Relaxed structures from a DFT study of an interstitial O2 molecule in amorphous InGaZnO4 (cooled at 270 K/ps)

They can include metastable forms and reference structures, such as a clean host or a free molecule. Learned potentials proposed many of the starting structures, and made any amorphous part.

A periodic cell (Ga24In24O98Zn24, net moment 2 μB), relaxed in r2SCAN:
170
Lattice="12.8965 0 0 0 12.8965 0 0 0 12.8965" pbc="T T T"
O 0.585 0.571 0.031
In 6.348 8.137 0.04
In 8.662 0.384 0.106
O 0.642 4.678 0.14
O 12.247 7.133 0.098
Zn 10.415 7.744 0.069
In 0.436 8.897 0.121
In 0.018 2.578 0.17
O 6.207 2.419 0.351
Zn 5.446 4.384 0.416
Ga 3.135 7.425 0.542
In 3.434 11.026 0.51
O 6.843 5.773 0.721
O 10.492 9.57 0.769
Zn 8.603 9.995 0.827
O 5.224 10.108 0.849
Ga 0.226 11.92 0.842
O 9.883 5.965 1.16
In 11.906 5.383 1.251
O 4.766 7.503 1.294
O 8.929 2.029 1.359
O 4.379 0.015 1.516
Zn 3.378 1.875 1.485
O 11.585 3.35 1.613
O 1.772 11.299 1.62
In 6.286 11.731 1.644
O 4.108 3.937 1.685
In 2.162 4.698 1.673
O 7.404 8.775 1.7
O 8.495 11.771 1.663
O 1.511 2.606 1.779
O 1.84 6.786 1.751
In 7.059 2.347 2.209
O 11.907 11.706 2.154
O 12.851 9.072 2.348
Ga 10.27 2.542 2.507
Zn 6.587 5.904 2.585
Zn 4.906 9.015 2.6
Ga 11.133 9.948 2.55
O 6.82 0.462 3.023
Zn 10.037 6.792 3.007
Zn 1.424 10.201 3.141
O 11.922 6.103 3.247
Zn 0.588 7.38 3.167
O 10.535 0.906 3.389
O 9.993 8.674 3.428
O 3.11 9.225 3.352
O 6.712 3.888 3.478
Zn 7.934 8.471 3.486
O 3.533 1.961 3.583
O 8.21 6.453 3.585
O 5.37 11.104 3.555
O 5.054 5.95 3.711
In 8.74 12.411 3.724
O 2.185 4.468 3.804
In 4.74 0.22 3.857
In 1.343 2.295 3.875
In 4.518 3.915 3.869
Ga 11.877 12.537 3.922
O 0.788 0.155 4.018
O 9.705 3.51 3.994
O 10.605 11.13 4.098
O 6.005 8.549 4.408
O 8.004 10.465 4.37
O 12.374 2.964 4.663
Zn 11.669 4.81 4.708
In 8.23 4.802 4.895
O 1.332 7.657 5.004
Ga 6.269 10.329 4.976
Ga 3.007 8.689 5.055
O 0.904 10.434 5.089
Ga 5.551 6.892 5.196
O 5.551 1.695 5.268
O 8.569 0.861 5.388
In 10.428 1.898 5.371
O 3.393 12.589 5.449
In 9.708 9.777 5.471
Ga 1.571 12.184 5.468
In 2.31 5.548 5.561
O 11.623 0.168 5.817
O 3.812 7.139 5.795
O 10.185 5.505 5.922
O 11.472 8.608 5.916
Zn 3.722 2.002 5.96
O 1.669 2.193 6.045
O 3.965 4.08 5.967
O 6.887 6.055 6.103
Ga 0.372 8.916 6.094
Ga 7.136 1.724 6.184
O 0.22 5.055 6.251
Ga 0.088 3.163 6.544
O 8.908 8.09 6.527
O 7.922 3.438 6.603
O 3.356 9.643 6.574
O 6.081 11.115 6.572
Ga 10.505 7.18 6.67
Zn 4.17 11.403 6.864
O 11.138 2.936 6.998
O 9.311 11.124 7.021
O 1.331 12.401 7.264
In 11.055 12.04 7.491
Zn 3.84 8.01 7.617
Zn 6.78 4.75 7.651
O 2.457 5.543 7.666
Ga 7.643 7.379 7.684
Zn 7.54 11.776 7.66
O 6.776 0.894 7.781
In 9.793 4.306 7.839
O 5.854 7.949 7.792
O 0.789 8.312 7.795
Zn 1.902 1.271 7.928
Ga 3.755 4.172 7.912
O 3.783 2.161 7.997
In 0.495 6.223 8.037
O 8.367 5.736 8.341
O 11.346 6.926 8.284
O 0.585 2.797 8.42
O 5.234 4.956 8.627
O 12.281 10.68 8.55
O 4.195 12.416 8.597
Ga 5.217 1.08 8.717
Ga 1.021 11.477 8.835
O 10.672 0.406 9.09
O 7.771 8.502 9.26
In 12.081 8.7 9.329
O 10.426 3.327 9.543
O 3.781 7.798 9.512
O 7.902 11.862 9.55
Ga 5.829 8.508 9.593
O 2.314 10.434 9.59
O 0.929 0.247 9.691
In 12.05 1.825 9.809
Ga 1.312 3.841 9.842
O 3.098 4.101 9.814
O 0.44 5.404 9.937
Ga 3.919 11.244 9.976
Ga 9.209 0.043 10.146
O 5.392 10.213 10.209
O 5.494 1.649 10.443
In 4.415 5.934 10.453
Zn 2.369 8.649 10.476
O 10.714 5.963 10.623
Ga 8.749 8.604 10.747
O 10.523 9.132 10.686
O 0.56 8.166 10.843
Zn 4.108 2.977 10.978
Zn 6.899 11.184 11.049
O 8.505 1.549 11.092
O 0.889 2.553 11.064
O 5.862 7.391 11.09
Ga 9.742 2.989 11.208
In 1.983 0.678 11.427
Zn 6.882 2.893 11.374
O 5.41 4.349 11.424
O 11.082 5.16 11.448
O 3.54 12.101 11.586
Zn 0.863 6.224 11.659
O 9.818 12.155 11.731
O 11.222 2.117 11.813
O 8.468 4.113 11.832
O 7.762 9.67 11.947
Zn 10.911 10.639 11.909
O 2.877 6.294 11.989
O 8.82 7.225 11.992
O 12.782 10.757 12.333
Zn 5.154 0.804 12.417
O 3.421 1.852 12.381
O 6.703 12.489 12.537
O 2.54 9.069 12.696
Ga 8.485 5.617 12.839

A periodic cell (Ga24In24O98Zn24, net moment 2 μB), relaxed in HSE06:
170
Lattice="12.8965 0 0 0 12.8965 0 0 0 12.8965" pbc="T T T"
O 0.572 0.576 0.036
In 6.336 8.143 0.039
In 8.641 0.373 0.116
O 12.267 7.127 0.093
Zn 10.428 7.741 0.074
In 0.432 8.899 0.099
In 0.011 2.577 0.17
O 0.636 4.665 0.159
O 6.203 2.433 0.362
Zn 5.439 4.39 0.423
Ga 3.119 7.421 0.53
In 3.433 11.021 0.51
O 6.854 5.76 0.721
O 10.48 9.568 0.778
Zn 8.587 9.984 0.849
O 5.219 10.126 0.875
Ga 0.238 11.925 0.861
O 9.894 5.971 1.147
In 11.9 5.373 1.245
O 4.754 7.511 1.26
O 8.919 2.001 1.372
O 4.38 0.033 1.527
Zn 3.367 1.876 1.491
O 11.56 3.343 1.589
O 1.793 11.327 1.629
O 4.086 3.938 1.683
In 2.144 4.681 1.696
O 1.854 6.757 1.749
O 7.399 8.735 1.696
In 6.264 11.756 1.658
O 8.464 11.765 1.673
O 1.497 2.6 1.804
In 7.059 2.346 2.211
O 11.931 11.695 2.177
O 12.86 9.068 2.333
Ga 10.265 2.531 2.506
Zn 6.624 5.892 2.587
Zn 4.905 8.995 2.596
Ga 11.143 9.944 2.55
O 6.823 0.476 3.025
Zn 10.049 6.792 3.005
Zn 1.438 10.191 3.125
O 11.929 6.088 3.231
Zn 0.596 7.372 3.151
O 10.537 0.9 3.39
O 9.998 8.675 3.425
O 3.12 9.218 3.361
O 6.702 3.876 3.475
Zn 7.942 8.467 3.487
O 3.541 1.976 3.611
O 8.231 6.438 3.592
O 5.385 11.134 3.572
O 5.067 5.954 3.686
In 8.736 12.408 3.724
O 2.189 4.472 3.818
In 4.746 0.234 3.874
In 1.346 2.289 3.895
In 4.506 3.939 3.855
Ga 11.873 12.533 3.937
O 9.691 3.491 3.992
O 0.778 0.16 4.05
O 10.599 11.127 4.093
O 6.011 8.552 4.401
O 8.015 10.464 4.379
O 12.379 2.967 4.662
Zn 11.675 4.815 4.719
In 8.23 4.791 4.893
O 1.337 7.651 4.997
Ga 6.279 10.331 4.972
Ga 3.004 8.685 5.059
O 0.924 10.419 5.088
Ga 5.553 6.889 5.172
O 5.562 1.667 5.289
O 8.575 0.859 5.381
In 10.43 1.89 5.361
O 3.396 12.577 5.444
In 9.717 9.783 5.473
Ga 1.583 12.166 5.47
In 2.313 5.543 5.569
O 11.597 0.158 5.827
O 3.819 7.132 5.783
O 10.183 5.506 5.925
O 11.47 8.604 5.903
Zn 3.735 2.029 5.954
O 3.98 4.091 5.961
O 1.667 2.221 6.055
O 6.882 6.048 6.074
Ga 0.369 8.903 6.081
Ga 7.147 1.712 6.192
O 0.216 5.062 6.26
Ga 0.077 3.174 6.545
O 8.917 8.099 6.533
O 7.918 3.438 6.6
O 3.379 9.639 6.564
O 6.097 11.093 6.577
Ga 10.505 7.18 6.67
Zn 4.19 11.407 6.861
O 11.123 2.944 6.974
O 9.331 11.115 7.026
O 1.335 12.403 7.26
In 11.052 12.045 7.507
Zn 6.761 4.788 7.631
Zn 3.882 8.021 7.604
O 2.441 5.52 7.656
Ga 7.668 7.398 7.704
Zn 7.55 11.762 7.673
O 6.783 0.897 7.791
In 9.752 4.272 7.815
O 5.88 7.939 7.812
O 0.788 8.311 7.78
Zn 1.893 1.28 7.916
Ga 3.75 4.168 7.915
O 3.788 2.161 7.991
In 0.494 6.234 8.036
O 8.37 5.738 8.316
O 11.362 6.968 8.275
O 0.558 2.793 8.424
O 12.29 10.693 8.548
O 5.223 4.95 8.634
O 4.218 12.412 8.608
Ga 5.222 1.084 8.719
Ga 1.029 11.489 8.831
O 10.684 0.397 9.113
O 7.779 8.505 9.28
In 12.079 8.721 9.319
O 10.388 3.307 9.519
O 3.791 7.791 9.5
Ga 5.837 8.509 9.607
O 2.32 10.443 9.58
O 7.918 11.862 9.565
O 0.948 0.252 9.692
In 12.043 1.834 9.811
Ga 1.304 3.834 9.837
O 3.085 4.091 9.806
O 0.448 5.405 9.925
Ga 3.919 11.248 9.983
Ga 9.217 0.043 10.167
O 5.387 10.211 10.217
O 5.492 1.662 10.441
In 4.413 5.939 10.447
Zn 2.357 8.642 10.431
O 10.696 5.927 10.547
O 10.525 9.155 10.676
O 0.55 8.185 10.826
Ga 8.761 8.612 10.76
Zn 4.101 2.981 10.98
O 8.504 1.54 11.108
O 0.883 2.553 11.064
O 5.856 7.395 11.098
Zn 6.902 11.179 11.056
Ga 9.728 2.98 11.193
In 1.968 0.676 11.438
Zn 6.873 2.908 11.383
O 5.386 4.362 11.431
O 11.07 5.188 11.399
O 3.51 12.087 11.594
Zn 0.858 6.222 11.654
O 11.229 2.148 11.789
O 8.473 4.114 11.831
O 9.816 12.166 11.757
Zn 10.906 10.643 11.924
O 2.864 6.323 11.956
O 8.85 7.218 11.975
O 7.758 9.66 11.958
Zn 5.152 0.82 12.426
O 3.408 1.843 12.374
O 12.774 10.761 12.364
O 6.692 12.491 12.549
O 2.521 9.073 12.724
Ga 8.488 5.625 12.827

A periodic cell (Ga24In24O98Zn24, charge -1, net moment 1 μB), relaxed in r2SCAN:
170
Lattice="12.8965 0 0 0 12.8965 0 0 0 12.8965" pbc="T T T"
In 6.393 8.073 0.026
In 8.698 0.365 0.104
O 0.64 0.543 0.077
O 0.639 4.656 0.113
O 12.224 7.143 0.064
Zn 10.368 7.701 0.144
In 0.423 8.879 0.125
In 0 2.543 0.203
O 6.177 2.413 0.345
Zn 5.424 4.358 0.394
Ga 3.143 7.417 0.473
In 3.411 11.027 0.511
O 6.808 5.78 0.68
O 10.485 9.553 0.774
Zn 8.607 10.02 0.775
O 5.191 10.11 0.83
Ga 0.192 11.901 0.865
In 11.801 5.349 1.11
O 8.932 2.02 1.341
O 9.806 5.999 1.255
O 4.762 7.497 1.254
O 4.356 0.013 1.503
Zn 3.332 1.89 1.463
O 11.56 3.334 1.638
O 4.054 3.939 1.649
O 1.749 11.278 1.627
In 6.298 11.697 1.632
In 2.106 4.714 1.666
O 1.868 6.811 1.702
O 7.364 8.863 1.678
O 8.513 11.77 1.665
O 1.466 2.607 1.79
In 7.068 2.33 2.192
O 11.869 11.718 2.178
O 12.84 9.081 2.347
Ga 10.249 2.519 2.533
Zn 6.505 5.879 2.546
Zn 4.891 9.009 2.563
Ga 11.119 9.951 2.571
O 6.809 0.446 3.002
O 12.038 6.064 3.104
Zn 0.606 7.368 3.112
Zn 10.073 6.704 3.243
Zn 1.405 10.191 3.152
O 3.103 9.233 3.347
O 10.482 0.913 3.442
O 6.643 3.892 3.398
Zn 7.946 8.453 3.423
O 3.457 1.941 3.549
O 8.085 6.469 3.535
O 9.998 8.663 3.461
O 5.346 11.097 3.529
O 4.991 5.929 3.714
In 8.727 12.434 3.735
In 4.678 0.197 3.791
In 4.496 3.872 3.832
O 2.155 4.463 3.785
In 1.29 2.306 3.881
O 9.549 3.425 3.977
Ga 11.816 12.595 3.982
O 0.728 0.166 4.059
O 10.614 11.144 4.158
O 7.99 10.476 4.343
O 5.979 8.553 4.369
Zn 11.815 4.845 4.627
O 12.309 2.957 4.684
In 8.205 4.828 4.873
Ga 6.257 10.325 4.941
O 1.319 7.677 4.994
Ga 3.002 8.692 5.045
O 0.877 10.444 5.094
O 5.463 1.659 5.176
Ga 5.563 6.893 5.157
O 10.221 5.83 5.258
O 8.521 0.833 5.426
O 3.36 12.568 5.43
In 10.287 2.046 5.5
In 2.365 5.544 5.53
In 9.659 9.788 5.48
Ga 1.547 12.178 5.474
O 3.823 7.153 5.773
O 11.533 0.32 5.894
Zn 3.674 1.977 5.931
O 3.955 4.051 5.943
O 1.624 2.221 6.041
O 11.45 8.678 5.99
Ga 7.037 1.719 6.1
O 6.883 6.104 6.127
Ga 0.355 8.922 6.078
O 0.305 5.065 6.199
O 7.722 3.418 6.406
Ga 10.488 7.151 6.489
O 8.905 8.095 6.532
O 6.053 11.095 6.544
Ga 0.018 3.194 6.559
O 3.291 9.635 6.586
Zn 4.152 11.385 6.847
O 11.041 3.378 6.965
O 9.268 11.125 7.034
O 1.293 12.409 7.271
In 11.024 12.027 7.48
Zn 6.857 4.652 7.631
O 2.531 5.579 7.648
Ga 7.624 7.346 7.644
Zn 3.855 7.994 7.6
Zn 7.502 11.827 7.624
O 6.693 0.888 7.707
O 5.847 7.976 7.783
O 0.679 8.265 7.798
Zn 1.858 1.285 7.887
Ga 3.783 4.153 7.889
O 3.754 2.137 7.969
In 0.561 6.187 7.996
O 11.281 6.63 8.106
O 8.434 5.7 8.241
O 0.515 2.732 8.417
In 10.241 4.731 8.495
O 12.277 10.652 8.507
O 5.282 4.907 8.604
O 4.159 12.389 8.587
Ga 5.181 1.056 8.703
Ga 1.008 11.452 8.831
O 10.665 0.318 9.125
O 7.773 8.431 9.254
In 12.072 8.676 9.315
O 3.773 7.782 9.49
O 7.82 11.93 9.527
O 10.465 3.091 9.647
Ga 5.835 8.497 9.586
O 2.297 10.399 9.578
O 0.888 0.185 9.741
Ga 1.273 3.777 9.826
O 3.063 4.06 9.77
In 12.055 1.661 9.934
O 0.392 5.346 9.876
Ga 3.905 11.209 9.964
Ga 9.163 0.056 10.151
O 5.39 10.199 10.194
O 5.485 1.628 10.424
In 4.409 5.915 10.416
Zn 2.376 8.608 10.499
O 10.508 9.115 10.609
Ga 8.751 8.549 10.737
O 10.799 5.678 10.75
O 0.546 8.136 10.804
Zn 4.1 2.957 10.947
Zn 6.896 11.178 11.041
O 8.538 1.547 11.147
O 0.863 2.513 11.076
O 5.842 7.375 11.074
In 1.991 0.645 11.44
Zn 6.898 2.848 11.365
Ga 9.843 3.019 11.379
O 5.38 4.332 11.4
Zn 0.768 6.199 11.619
O 3.536 12.075 11.572
O 10.941 4.817 11.75
O 9.743 12.057 11.701
O 8.413 4.067 11.864
O 2.833 6.326 11.901
O 7.764 9.648 11.908
Zn 10.901 10.595 11.886
O 11.205 1.909 11.953
O 8.787 7.207 12.016
O 12.76 10.743 12.34
Zn 5.159 0.796 12.43
O 3.419 1.841 12.364
O 6.705 12.476 12.542
O 2.521 9.071 12.658
Ga 8.488 5.58 12.862

A periodic cell (Ga24In24O98Zn24, charge -1, net moment 1 μB), relaxed in HSE06:
170
Lattice="12.8965 0 0 0 12.8965 0 0 0 12.8965" pbc="T T T"
In 6.411 8.036 0.022
In 8.67 0.36 0.108
O 0.631 0.547 0.082
O 0.636 4.648 0.134
O 12.238 7.144 0.071
In 0.422 8.883 0.119
In 12.895 2.544 0.203
Zn 10.374 7.698 0.157
O 6.178 2.425 0.347
Zn 5.418 4.36 0.391
Ga 3.136 7.416 0.466
In 3.409 11.032 0.512
O 6.819 5.77 0.678
O 10.463 9.552 0.787
Zn 8.579 10.012 0.797
O 5.183 10.143 0.864
Ga 0.201 11.903 0.879
In 11.798 5.34 1.103
O 9.816 5.995 1.244
O 4.761 7.511 1.219
O 8.919 1.995 1.351
O 4.351 0.04 1.522
Zn 3.327 1.895 1.467
O 11.538 3.325 1.614
O 4.034 3.945 1.643
O 1.763 11.294 1.631
In 6.271 11.735 1.645
In 2.091 4.703 1.683
O 1.886 6.791 1.701
O 7.353 8.822 1.674
O 8.476 11.77 1.669
O 1.458 2.603 1.808
In 7.062 2.33 2.189
O 11.886 11.707 2.193
O 12.846 9.078 2.34
Ga 10.244 2.506 2.526
Zn 6.532 5.861 2.548
Zn 4.898 9 2.554
Ga 11.123 9.944 2.573
O 6.811 0.464 3.003
O 12.046 6.049 3.087
Zn 0.61 7.359 3.098
Zn 1.419 10.181 3.144
Zn 10.081 6.697 3.247
O 10.481 0.901 3.436
O 6.621 3.877 3.39
Zn 7.95 8.441 3.423
O 3.114 9.228 3.36
O 8.097 6.448 3.539
O 9.998 8.658 3.46
O 5.361 11.129 3.548
O 3.464 1.962 3.578
O 5.003 5.939 3.699
In 8.72 12.432 3.731
In 4.676 0.209 3.808
In 4.475 3.904 3.814
O 2.161 4.473 3.794
In 1.293 2.295 3.892
O 9.539 3.404 3.971
Ga 11.811 12.585 3.988
O 0.718 0.167 4.082
O 10.609 11.135 4.15
O 5.988 8.559 4.366
O 8.002 10.481 4.353
Zn 11.82 4.842 4.623
O 12.316 2.95 4.675
In 8.205 4.815 4.871
Ga 6.268 10.33 4.938
O 1.319 7.675 4.997
Ga 5.564 6.896 5.144
Ga 2.997 8.684 5.052
O 0.886 10.431 5.1
O 5.469 1.614 5.205
O 10.216 5.819 5.242
O 8.528 0.832 5.417
O 3.355 12.546 5.418
In 10.294 2.029 5.478
In 2.362 5.539 5.54
In 9.665 9.791 5.482
Ga 1.55 12.165 5.477
O 3.825 7.146 5.769
O 11.515 0.301 5.896
Zn 3.687 2.01 5.921
O 3.963 4.065 5.936
O 1.622 2.239 6.042
O 11.442 8.666 5.971
Ga 7.047 1.707 6.107
O 6.885 6.113 6.111
Ga 0.342 8.91 6.069
O 0.3 5.06 6.193
O 7.697 3.421 6.39
Ga 10.486 7.14 6.473
O 8.913 8.095 6.532
Ga 0.011 3.196 6.551
O 3.299 9.629 6.584
O 6.065 11.07 6.552
Zn 4.166 11.387 6.839
O 11.032 3.351 6.943
O 9.288 11.117 7.038
O 1.305 12.419 7.27
In 11.016 12.04 7.497
Zn 6.835 4.672 7.609
O 2.497 5.557 7.64
Ga 7.639 7.348 7.647
Zn 3.891 8.01 7.594
Zn 7.51 11.811 7.639
O 6.706 0.887 7.718
O 5.869 7.976 7.798
O 0.623 8.251 7.798
Zn 1.857 1.303 7.875
Ga 3.77 4.157 7.891
O 3.761 2.142 7.961
In 0.532 6.177 7.992
O 11.267 6.559 8.061
O 8.426 5.691 8.226
O 0.502 2.741 8.417
In 10.218 4.707 8.449
O 12.289 10.684 8.514
O 5.263 4.916 8.6
O 4.178 12.388 8.594
Ga 5.187 1.06 8.697
Ga 1.023 11.478 8.831
O 10.678 0.323 9.142
O 7.786 8.42 9.265
In 12.102 8.735 9.342
O 3.78 7.78 9.483
O 7.846 11.928 9.541
O 10.463 3.103 9.632
Ga 5.851 8.5 9.595
O 2.299 10.409 9.577
O 0.903 0.203 9.744
Ga 1.27 3.781 9.824
O 3.056 4.054 9.763
In 12.059 1.679 9.931
O 0.411 5.356 9.874
Ga 3.905 11.215 9.969
Ga 9.177 0.061 10.169
O 5.388 10.201 10.196
O 5.487 1.641 10.415
In 4.408 5.924 10.407
Zn 2.388 8.607 10.502
O 10.515 9.127 10.604
Ga 8.763 8.55 10.744
O 10.793 5.671 10.751
O 0.549 8.163 10.812
Zn 4.1 2.964 10.943
Zn 6.904 11.172 11.045
O 0.864 2.52 11.076
O 5.84 7.377 11.074
O 8.547 1.549 11.155
Zn 6.899 2.86 11.365
Ga 9.848 3.025 11.364
O 5.364 4.347 11.399
In 1.979 0.649 11.451
Zn 0.768 6.201 11.62
O 3.509 12.066 11.578
O 10.939 4.825 11.733
O 9.744 12.074 11.726
O 11.222 1.933 11.928
O 8.421 4.066 11.864
O 2.827 6.357 11.875
O 7.767 9.639 11.912
Zn 10.885 10.597 11.914
O 8.79 7.211 12.022
Zn 5.157 0.815 12.424
O 3.412 1.836 12.354
O 12.746 10.741 12.37
O 6.692 12.482 12.547
O 2.509 9.076 12.68
Ga 8.498 5.579 12.854

A periodic cell (Ga24In24O98Zn24, charge -2), relaxed in r2SCAN:
170
Lattice="12.8965 0 0 0 12.8965 0 0 0 12.8965" pbc="T T T"
O 12.241 7.074 0.039
In 6.355 8.182 0.015
In 8.756 0.375 0.121
O 0.698 0.536 0.099
O 0.517 4.631 0.147
Ga 8.702 5.688 0.141
In 0.432 8.85 0.077
In 12.879 2.513 0.24
Zn 10.444 7.813 0.193
O 6.314 2.441 0.258
Zn 5.478 4.327 0.373
Ga 3.164 7.398 0.477
In 3.439 11.01 0.51
O 6.964 5.642 0.672
O 10.523 9.652 0.762
Zn 8.631 10.026 0.759
O 5.232 10.094 0.845
Ga 0.237 11.888 0.867
In 11.623 5.263 1.131
O 4.8 7.475 1.244
O 8.951 1.98 1.408
O 4.391 0.014 1.499
Zn 3.363 1.887 1.468
O 9.86 6.39 1.479
O 4.058 3.951 1.609
In 2.065 4.701 1.64
O 1.793 11.278 1.643
In 6.314 11.722 1.637
O 1.902 6.796 1.705
O 7.447 8.807 1.651
O 8.527 11.769 1.666
O 1.514 2.591 1.786
O 11.705 3.263 1.843
In 7.074 2.353 2.178
O 11.922 11.736 2.191
O 12.849 9.068 2.309
Zn 6.589 5.854 2.536
Ga 10.261 2.523 2.566
Zn 4.891 8.976 2.595
Ga 11.148 9.986 2.568
O 6.816 0.468 2.999
O 12.095 6 3.119
Zn 0.598 7.338 3.074
Zn 1.401 10.17 3.143
O 3.101 9.223 3.35
O 6.633 3.888 3.409
Zn 10.164 6.782 3.422
Zn 7.99 8.463 3.431
O 10.499 0.907 3.472
O 10.044 8.728 3.493
O 5.372 11.105 3.521
O 3.489 1.959 3.558
O 8.074 6.491 3.623
O 5.019 5.963 3.651
In 8.738 12.439 3.735
In 4.697 0.203 3.813
In 4.477 3.93 3.791
O 2.164 4.471 3.779
In 1.297 2.313 3.882
O 9.559 3.444 4.008
Ga 11.851 12.6 4.001
O 0.758 0.169 4.075
O 10.64 11.172 4.157
O 8.018 10.489 4.338
O 5.982 8.566 4.355
O 12.329 2.948 4.748
Zn 11.832 4.848 4.666
Ga 6.288 10.332 4.936
In 8.238 4.881 4.959
O 1.281 7.667 4.977
Ga 5.539 6.897 5.124
Ga 2.954 8.704 5.056
O 0.852 10.415 5.092
O 5.477 1.646 5.21
O 10.257 5.871 5.31
O 8.523 0.834 5.427
O 3.372 12.507 5.404
In 10.307 2.005 5.477
In 2.315 5.561 5.536
In 9.721 9.812 5.493
Ga 1.562 12.142 5.481
O 3.797 7.158 5.737
O 11.574 0.303 5.91
Zn 3.705 2.061 5.915
O 3.956 4.11 5.934
O 1.669 2.226 6.035
Ga 7.061 1.751 6.105
Ga 0.283 8.877 6.081
O 6.793 6.12 6.187
O 11.378 8.635 6.156
O 0.28 5.033 6.264
O 7.752 3.448 6.431
O 8.786 8.196 6.426
O 6.084 11.117 6.533
Ga 0.041 3.157 6.6
O 3.286 9.638 6.587
Ga 10.259 7.067 6.75
Zn 4.177 11.364 6.837
O 11.039 3.2 7.034
O 9.297 11.167 7.046
O 1.331 12.417 7.281
Ga 7.512 7.44 7.522
In 11.038 12.074 7.529
O 2.521 5.642 7.649
Zn 3.794 7.964 7.596
Zn 7.536 11.868 7.609
O 6.723 0.892 7.698
Zn 6.974 4.631 7.825
O 8.815 5.944 7.778
O 5.782 8.119 7.759
O 0.769 8.295 7.786
Zn 1.929 1.291 7.872
Ga 3.813 4.237 7.879
O 3.806 2.178 7.952
In 0.517 6.209 8.036
O 11.334 6.765 8.281
O 0.587 2.716 8.429
In 10.008 4.393 8.421
O 5.289 5.048 8.593
O 12.278 10.699 8.554
O 4.178 12.395 8.573
Ga 5.199 1.064 8.665
Ga 1.029 11.46 8.839
O 10.643 0.486 9.1
O 8.136 3.58 9.167
In 12.044 8.661 9.243
O 7.744 8.306 9.257
O 3.772 7.793 9.506
O 7.851 11.991 9.53
Ga 5.808 8.496 9.593
O 2.333 10.416 9.57
O 3.081 4.073 9.741
O 0.912 0.181 9.775
Ga 1.281 3.798 9.843
O 10.987 3.488 9.944
O 0.451 5.384 9.93
In 12.132 1.675 10.002
Ga 3.94 11.22 9.96
Ga 9.189 0.118 10.17
O 5.426 10.213 10.213
O 5.474 1.612 10.397
In 4.387 5.924 10.441
Zn 2.336 8.621 10.447
O 10.496 9.179 10.548
O 8.302 4.125 10.57
Ga 8.784 8.495 10.706
O 0.521 8.183 10.795
Zn 4.086 2.959 10.934
Zn 6.961 11.18 11.028
O 0.951 2.527 11.119
O 5.817 7.395 11.106
O 8.618 1.599 11.223
Zn 6.893 2.845 11.151
Ga 9.884 3.099 11.402
O 5.358 4.332 11.389
In 2.041 0.65 11.459
O 3.563 12.06 11.578
Zn 0.747 6.181 11.675
O 9.758 12.059 11.684
Zn 10.95 10.616 11.825
O 2.817 6.279 11.939
O 9.003 7.147 11.936
O 7.793 9.609 11.883
O 11.23 1.851 11.977
O 12.798 10.745 12.339
Zn 5.235 0.824 12.417
O 3.492 1.829 12.373
O 6.751 12.471 12.538
O 9.921 4.371 12.728
O 2.546 9.056 12.669
